Relaxed structures from a DFT study of these cases:
- (cyclopentadienyl)tris(dimethylamido)hafnium adsorbed on a full inhibitor layer of bis(dimethylamino)dimethylsilane (bound by SiMe2(NMe2)2 → SiC6H17N2* + ½ H2; 1.9 per nm²) on bare Ru(0001)
- the reaction HfCp(NMe2)3 → C11H22HfN3* + H* (by C-H scission; HfCp(NMe2)3 = (cyclopentadienyl)tris(dimethylamido)hafnium) at a full inhibitor layer of bis(dimethylamino)dimethylsilane (bound by SiMe2(NMe2)2 → SiC6H17N2* + ½ H2; 1.9 per nm²) on bare Ru(0001)
- the reaction HfCp(NMe2)3 → Hf(C5H5)(NMe2)2* + NMe2* (HfCp(NMe2)3 = (cyclopentadienyl)tris(dimethylamido)hafnium) at a full inhibitor layer of bis(dimethylamino)dimethylsilane (bound by SiMe2(NMe2)2 → SiC6H17N2* + ½ H2; 1.9 per nm²) on bare Ru(0001)
- the reaction [C6H17N2Si]* + HfCp(NMe2)3 → NMe2* + [C6H17N2Si]Hf(C5H5)(NMe2)2* (HfCp(NMe2)3 = (cyclopentadienyl)tris(dimethylamido)hafnium) at a full inhibitor layer of bis(dimethylamino)dimethylsilane (bound by SiMe2(NMe2)2 → SiC6H17N2* + ½ H2; 1.9 per nm²) on bare Ru(0001)
- (cyclopentadienyl)tris(dimethylamido)hafnium adsorbed on a full inhibitor layer of bis(dimethylamino)dimethylsilane (bound by SiMe2(NMe2)2 → SiC6H17N2* + ½ H2; 1.9 per nm²), less one molecule per cell, on bare Ru(0001)
- the reaction HfCp(NMe2)3 → C11H22HfN3* + H* (by C-H scission; HfCp(NMe2)3 = (cyclopentadienyl)tris(dimethylamido)hafnium) at a full inhibitor layer of bis(dimethylamino)dimethylsilane (bound by SiMe2(NMe2)2 → SiC6H17N2* + ½ H2; 1.9 per nm²), less one molecule per cell, on bare Ru(0001)

They can include metastable forms and reference structures, such as a clean host or a free molecule. Learned potentials proposed many of the starting structures, and made any amorphous part.

A slab (C12H34N4Ru100Si2), relaxed in r2SCAN+rVV10 with the first 50 atoms held:
152
Lattice="13.485 0 0 -6.7425 11.6784 0 0 0 25" pbc="T T F"
Ru 0 1.557 6
Ru 2.697 1.557 6
Ru 5.394 1.557 6
Ru 8.091 1.557 6
Ru 10.788 1.557 6
Ru -1.349 3.893 6
Ru 1.348 3.893 6
Ru 4.045 3.893 6
Ru 6.742 3.893 6
Ru 9.439 3.893 6
Ru -2.697 6.229 6
Ru 0 6.229 6
Ru 2.697 6.229 6
Ru 5.394 6.229 6
Ru 8.091 6.229 6
Ru -4.046 8.564 6
Ru -1.349 8.564 6
Ru 1.348 8.564 6
Ru 4.045 8.564 6
Ru 6.742 8.564 6
Ru -5.394 10.9 6
Ru -2.697 10.9 6
Ru 0 10.9 6
Ru 2.697 10.9 6
Ru 5.394 10.9 6
Ru 1.348 0.779 8.126
Ru 4.045 0.779 8.126
Ru 6.742 0.779 8.126
Ru 9.439 0.779 8.126
Ru 12.136 0.779 8.126
Ru 0 3.114 8.126
Ru 2.697 3.114 8.126
Ru 5.394 3.114 8.126
Ru 8.091 3.114 8.126
Ru 10.788 3.114 8.126
Ru -1.349 5.45 8.126
Ru 1.348 5.45 8.126
Ru 4.045 5.45 8.126
Ru 6.742 5.45 8.126
Ru 9.439 5.45 8.126
Ru -2.697 7.786 8.126
Ru 0 7.786 8.126
Ru 2.697 7.786 8.126
Ru 5.394 7.786 8.126
Ru 8.091 7.786 8.126
Ru -4.046 10.121 8.126
Ru -1.349 10.121 8.126
Ru 1.348 10.121 8.126
Ru 4.045 10.121 8.126
Ru 6.742 10.121 8.126
Ru 2.69 1.556 10.249
Ru 8.086 1.557 10.238
Ru 9.446 3.893 10.249
Ru -1.349 8.569 10.24
Ru 6.746 8.569 10.247
Ru -5.395 10.904 10.24
Ru 2.695 10.899 10.245
Ru 5.393 10.904 10.247
Ru -0.01 1.561 10.273
Ru 5.394 1.56 10.252
Ru 10.801 1.56 10.253
Ru -1.342 3.884 10.253
Ru 1.343 3.887 10.257
Ru 4.056 3.89 10.259
Ru 6.731 3.901 10.276
Ru -2.697 6.23 10.257
Ru -0.002 6.231 10.254
Ru 2.702 6.223 10.256
Ru 5.399 6.22 10.251
Ru 8.088 6.227 10.257
Ru -4.043 8.566 10.251
Ru 1.346 8.564 10.25
Ru 4.042 8.567 10.254
Ru -2.694 10.902 10.253
Ru -0.004 10.899 10.252
Ru 4.034 0.749 12.292
Ru 6.756 0.739 12.289
Ru 1.389 0.768 12.288
Ru 9.403 0.755 12.267
Ru 2.681 3.091 12.276
Ru 8.102 3.115 12.27
Ru 10.741 3.113 12.338
Ru -1.362 5.484 12.295
Ru 1.343 5.482 12.278
Ru 4.014 5.462 12.341
Ru 9.449 5.478 12.286
Ru -2.694 7.796 12.304
Ru 0 7.793 12.298
Ru 2.663 7.803 12.296
Ru 5.385 7.823 12.275
Ru 8.134 7.821 12.284
Ru -4.046 10.127 12.302
Ru -1.35 10.117 12.305
Ru 1.345 10.121 12.306
Ru 4.027 10.09 12.287
Ru 6.761 10.098 12.281
Ru 12.129 0.73 12.377
Ru 0.014 3.128 12.407
Ru 5.398 3.084 12.38
Ru 6.768 5.489 12.384
C 10.4 3.001 14.46
H -1.398 5.056 14.535
C 3.814 5.523 14.484
H 5.555 7.538 14.532
N 12.092 0.565 14.643
N 5.472 3.027 14.649
H 9.528 2.401 14.743
H 7.566 2.72 14.69
N -0.191 3.297 14.722
N 6.725 5.743 14.664
H 7.313 7.771 14.713
H 4.202 10.466 14.7
H 0.712 0.255 14.753
H 9.979 0.264 14.816
H 4.363 1.24 14.811
H 6.596 1.26 14.84
H 3.395 2.713 14.797
H 2.912 5.005 14.815
H 0.336 5.344 14.801
H 3.708 6.553 14.843
H 6.475 10.477 14.815
H 10.254 4 14.877
H 8.796 6.025 14.895
C 6.461 7.155 15.024
C 6.663 2.314 15.142
C -0.506 4.702 15.074
C 4.174 11.48 15.129
H 1.402 1.98 15.187
C 4.314 2.275 15.174
Si 11.896 2.271 15.177
H 1.79 3.697 15.223
H 8.256 4.368 15.177
Si 5.312 4.752 15.17
C 6.53 11.52 15.156
C 7.999 5.407 15.329
C 1.03 2.96 15.471
H 6.331 7.27 16.11
H 6.742 2.361 16.237
H -0.696 4.818 16.151
H 4.193 11.388 16.224
H 4.306 2.26 16.273
H 6.558 11.525 16.255
H 7.943 5.613 16.407
H 0.862 2.998 16.556
C 11.849 2.216 17.063
C 5.348 4.715 17.056
H 10.894 1.795 17.385
H 4.437 4.25 17.439
H 5.362 5.735 17.449
H -0.842 1.629 17.53
H -1.585 3.225 17.478
H 6.2 4.186 17.489

A slab (C23H57HfN7Ru100Si2), relaxed in r2SCAN+rVV10 with the first 50 atoms held:
190
Lattice="13.485 0 0 -6.7425 11.6784 0 0 0 27.5" pbc="T T F"
Ru 0 1.557 6
Ru 2.697 1.557 6
Ru 5.394 1.557 6
Ru 8.091 1.557 6
Ru 10.788 1.557 6
Ru -1.349 3.893 6
Ru 1.348 3.893 6
Ru 4.045 3.893 6
Ru 6.742 3.893 6
Ru 9.439 3.893 6
Ru -2.697 6.229 6
Ru 0 6.229 6
Ru 2.697 6.229 6
Ru 5.394 6.229 6
Ru 8.091 6.229 6
Ru -4.046 8.564 6
Ru -1.349 8.564 6
Ru 1.348 8.564 6
Ru 4.045 8.564 6
Ru 6.742 8.564 6
Ru -5.394 10.9 6
Ru -2.697 10.9 6
Ru 0 10.9 6
Ru 2.697 10.9 6
Ru 5.394 10.9 6
Ru 1.348 0.779 8.126
Ru 4.045 0.779 8.126
Ru 6.742 0.779 8.126
Ru 9.439 0.779 8.126
Ru 12.136 0.779 8.126
Ru 0 3.114 8.126
Ru 2.697 3.114 8.126
Ru 5.394 3.114 8.126
Ru 8.091 3.114 8.126
Ru 10.788 3.114 8.126
Ru -1.349 5.45 8.126
Ru 1.348 5.45 8.126
Ru 4.045 5.45 8.126
Ru 6.742 5.45 8.126
Ru 9.439 5.45 8.126
Ru -2.697 7.786 8.126
Ru 0 7.786 8.126
Ru 2.697 7.786 8.126
Ru 5.394 7.786 8.126
Ru 8.091 7.786 8.126
Ru -4.046 10.121 8.126
Ru -1.349 10.121 8.126
Ru 1.348 10.121 8.126
Ru 4.045 10.121 8.126
Ru 6.742 10.121 8.126
Ru 2.682 1.555 10.241
Ru 8.087 1.561 10.23
Ru 9.441 3.892 10.25
Ru 2.702 6.219 10.25
Ru 5.395 6.218 10.246
Ru -1.349 8.579 10.24
Ru 4.042 8.568 10.244
Ru 6.745 8.569 10.243
Ru -5.401 10.905 10.245
Ru 0.006 10.909 10.228
Ru 2.696 10.898 10.25
Ru 5.391 10.901 10.25
Ru -0.01 1.564 10.275
Ru 5.395 1.556 10.254
Ru 10.8 1.558 10.252
Ru -1.342 3.882 10.256
Ru 1.342 3.884 10.257
Ru 4.053 3.892 10.253
Ru 6.73 3.899 10.273
Ru -2.703 6.225 10.263
Ru -0.007 6.23 10.251
Ru 8.088 6.226 10.254
Ru -4.044 8.564 10.262
Ru 1.341 8.565 10.25
Ru -2.685 10.901 10.261
Ru 1.374 0.789 12.282
Ru 4.018 0.81 12.288
Ru 6.766 0.768 12.298
Ru 9.406 0.755 12.263
Ru 2.679 3.087 12.275
Ru 8.086 3.104 12.272
Ru 10.728 3.105 12.337
Ru -1.352 5.453 12.284
Ru 1.335 5.482 12.277
Ru 4.007 5.47 12.336
Ru 9.43 5.456 12.282
Ru -2.696 7.765 12.348
Ru 0.042 7.765 12.278
Ru 2.67 7.791 12.284
Ru 5.384 7.822 12.267
Ru 8.086 7.795 12.272
Ru -4.078 10.122 12.339
Ru 1.356 10.112 12.31
Ru 4.029 10.084 12.285
Ru 6.736 10.093 12.275
Ru 12.129 0.727 12.372
Ru 0.011 3.131 12.421
Ru 5.389 3.095 12.383
Ru 6.756 5.486 12.373
Ru -1.355 10.086 12.418
H 5.407 0.008 13.34
C -2.392 9.386 14.065
C 10.339 2.923 14.451
H -1.55 5.01 14.501
C 3.778 5.622 14.472
N 12.124 0.552 14.643
N 6.707 5.736 14.649
H 5.62 7.579 14.584
H 1.439 10.203 14.558
H -3.737 11.122 14.604
H 0.751 0.373 14.713
H 9.485 2.28 14.699
H 3.273 2.918 14.711
N 5.37 3.093 14.672
H -1.524 7.38 14.678
H 7.389 7.734 14.658
C -2.353 8.078 14.727
C -3.524 10.063 14.705
H 4.322 10.401 14.699
H 10.037 0.156 14.841
H 7.427 2.582 14.792
N -0.265 3.326 14.764
H 2.857 5.144 14.815
H 8.795 5.85 14.79
H 3.71 6.666 14.802
H 6.609 10.53 14.784
H 4.144 1.394 14.867
H 10.139 3.902 14.894
H 0.157 5.393 14.857
C 6.533 7.154 15.023
H 0.597 8.711 15.011
H 6.312 1.258 15.062
H 8.134 4.247 15.113
C -0.667 4.713 15.092
C 4.253 11.408 15.14
C 6.605 11.574 15.133
Si 11.853 2.244 15.183
C 4.141 2.447 15.166
Si 5.256 4.821 15.168
H 1.378 2.103 15.294
C 6.48 2.32 15.26
H 1.673 3.839 15.341
C 7.97 5.305 15.267
C 1.087 9.596 15.432
C 0.944 3.061 15.56
C -3.414 7.996 15.687
C -4.124 9.191 15.669
H 2 9.257 15.951
H 6.483 7.272 16.117
H 8.152 0.416 16.203
H -0.921 4.824 16.158
H 4.29 11.309 16.234
H 6.653 11.578 16.232
H 4.073 2.496 16.262
H 6.54 2.468 16.346
H 7.977 5.523 16.345
H -3.595 7.158 16.344
H -4.964 9.439 16.304
N 0.213 10.356 16.282
H 2.443 0.167 16.517
Hf -1.721 9.727 16.49
H 0.733 3.088 16.638
C 0.929 11.427 16.935
C 11.777 2.17 17.069
C 5.289 4.838 17.057
H 10.824 1.726 17.37
H 5.262 5.872 17.41
C 2.852 0.207 17.526
H 7 0.353 17.546
H -0.911 1.593 17.544
H -1.683 3.175 17.497
H 4.396 4.355 17.459
H 6.159 4.358 17.511
H 0.695 8.102 17.645
H 1.728 11.033 17.583
N -2.642 11.166 17.619
H 2.981 1.268 17.79
N -1.366 8.338 17.956
H -0.153 6.603 18.066
H -4.647 11.48 18.219
C -0.109 7.69 18.254
H -2.595 6.733 18.612
H -3.366 8.332 18.603
C -2.424 7.81 18.787
C -2.051 11.385 18.933
H 4.946 0.767 19.082
H -1.14 10.796 19.058
H 0.167 7.815 19.313
H -2.745 11.097 19.737
H -2.186 7.925 19.856

A slab (C12H34N4Ru100Si2), relaxed in r2SCAN+rVV10 with the first 50 atoms held:
152
Lattice="13.485 0 0 -6.7425 11.6784 0 0 0 25" pbc="T T F"
Ru 0 1.557 6
Ru 2.697 1.557 6
Ru 5.394 1.557 6
Ru 8.091 1.557 6
Ru 10.788 1.557 6
Ru -1.349 3.893 6
Ru 1.348 3.893 6
Ru 4.045 3.893 6
Ru 6.742 3.893 6
Ru 9.439 3.893 6
Ru -2.697 6.229 6
Ru 0 6.229 6
Ru 2.697 6.229 6
Ru 5.394 6.229 6
Ru 8.091 6.229 6
Ru -4.046 8.564 6
Ru -1.349 8.564 6
Ru 1.348 8.564 6
Ru 4.045 8.564 6
Ru 6.742 8.564 6
Ru -5.394 10.9 6
Ru -2.697 10.9 6
Ru 0 10.9 6
Ru 2.697 10.9 6
Ru 5.394 10.9 6
Ru 1.348 0.779 8.126
Ru 4.045 0.779 8.126
Ru 6.742 0.779 8.126
Ru 9.439 0.779 8.126
Ru 12.136 0.779 8.126
Ru 0 3.114 8.126
Ru 2.697 3.114 8.126
Ru 5.394 3.114 8.126
Ru 8.091 3.114 8.126
Ru 10.788 3.114 8.126
Ru -1.349 5.45 8.126
Ru 1.348 5.45 8.126
Ru 4.045 5.45 8.126
Ru 6.742 5.45 8.126
Ru 9.439 5.45 8.126
Ru -2.697 7.786 8.126
Ru 0 7.786 8.126
Ru 2.697 7.786 8.126
Ru 5.394 7.786 8.126
Ru 8.091 7.786 8.126
Ru -4.046 10.121 8.126
Ru -1.349 10.121 8.126
Ru 1.348 10.121 8.126
Ru 4.045 10.121 8.126
Ru 6.742 10.121 8.126
Ru 8.086 1.557 10.239
Ru 9.446 3.892 10.248
Ru -4.043 8.566 10.25
Ru -1.349 8.569 10.239
Ru 6.746 8.569 10.247
Ru -5.395 10.904 10.24
Ru 2.694 10.899 10.246
Ru 5.393 10.904 10.247
Ru -0.01 1.561 10.273
Ru 2.69 1.556 10.25
Ru 5.394 1.56 10.252
Ru 10.802 1.56 10.252
Ru -1.342 3.884 10.253
Ru 1.342 3.887 10.258
Ru 4.056 3.89 10.258
Ru 6.731 3.9 10.276
Ru -2.697 6.23 10.257
Ru -0.003 6.231 10.255
Ru 2.702 6.223 10.256
Ru 5.399 6.22 10.251
Ru 8.088 6.227 10.257
Ru 1.345 8.565 10.251
Ru 4.042 8.567 10.254
Ru -2.694 10.902 10.252
Ru -0.003 10.899 10.252
Ru 4.034 0.746 12.291
Ru 6.756 0.739 12.289
Ru 1.388 0.767 12.289
Ru 9.402 0.754 12.267
Ru 2.68 3.094 12.276
Ru 8.101 3.115 12.27
Ru 10.74 3.111 12.337
Ru -1.362 5.484 12.295
Ru 1.343 5.482 12.278
Ru 4.014 5.462 12.341
Ru 9.449 5.477 12.287
Ru -2.694 7.798 12.305
Ru -0.002 7.794 12.298
Ru 2.662 7.803 12.296
Ru 5.385 7.823 12.274
Ru 8.133 7.82 12.283
Ru -4.044 10.127 12.302
Ru -1.351 10.117 12.305
Ru 1.343 10.12 12.306
Ru 4.027 10.088 12.287
Ru 6.76 10.096 12.281
Ru 12.131 0.729 12.377
Ru 0.011 3.129 12.41
Ru 5.4 3.085 12.381
Ru 6.768 5.489 12.383
C 10.39 2.981 14.456
H -1.431 5.048 14.53
C 3.818 5.534 14.485
H 5.577 7.543 14.541
N 12.102 0.56 14.641
N 5.457 3.025 14.649
H 0.725 0.273 14.747
H 9.525 2.367 14.731
H 7.547 2.684 14.733
N -0.203 3.303 14.722
N 6.729 5.736 14.661
H 7.335 7.758 14.725
H 4.23 10.449 14.697
H 9.993 0.238 14.821
H 4.32 1.256 14.798
H 3.373 2.743 14.76
H 2.911 5.027 14.82
H 0.301 5.356 14.799
H 3.724 6.567 14.838
H 6.505 10.484 14.813
H 6.551 1.24 14.85
H 10.229 3.975 14.881
H 8.804 5.998 14.881
C 6.478 7.147 15.032
C -0.535 4.705 15.071
C 4.194 11.461 15.13
H 1.4 2.003 15.2
C 4.279 2.293 15.155
C 6.628 2.291 15.16
Si 11.891 2.264 15.174
H 1.771 3.725 15.228
H 8.251 4.344 15.151
Si 5.311 4.752 15.169
C 6.548 11.528 15.153
C 8.004 5.384 15.315
C 1.018 2.981 15.477
H -0.729 4.82 16.147
H 6.348 7.255 16.119
H 4.218 11.366 16.224
H 4.249 2.283 16.255
H 6.681 2.33 16.258
H 6.579 11.536 16.251
H 7.957 5.58 16.395
H 0.845 3.023 16.561
C 11.844 2.21 17.06
C 5.35 4.716 17.055
H 10.89 1.783 17.38
H 4.447 4.237 17.439
H 5.347 5.736 17.448
H -0.845 1.627 17.527
H -1.596 3.219 17.476
H 6.21 4.2 17.487
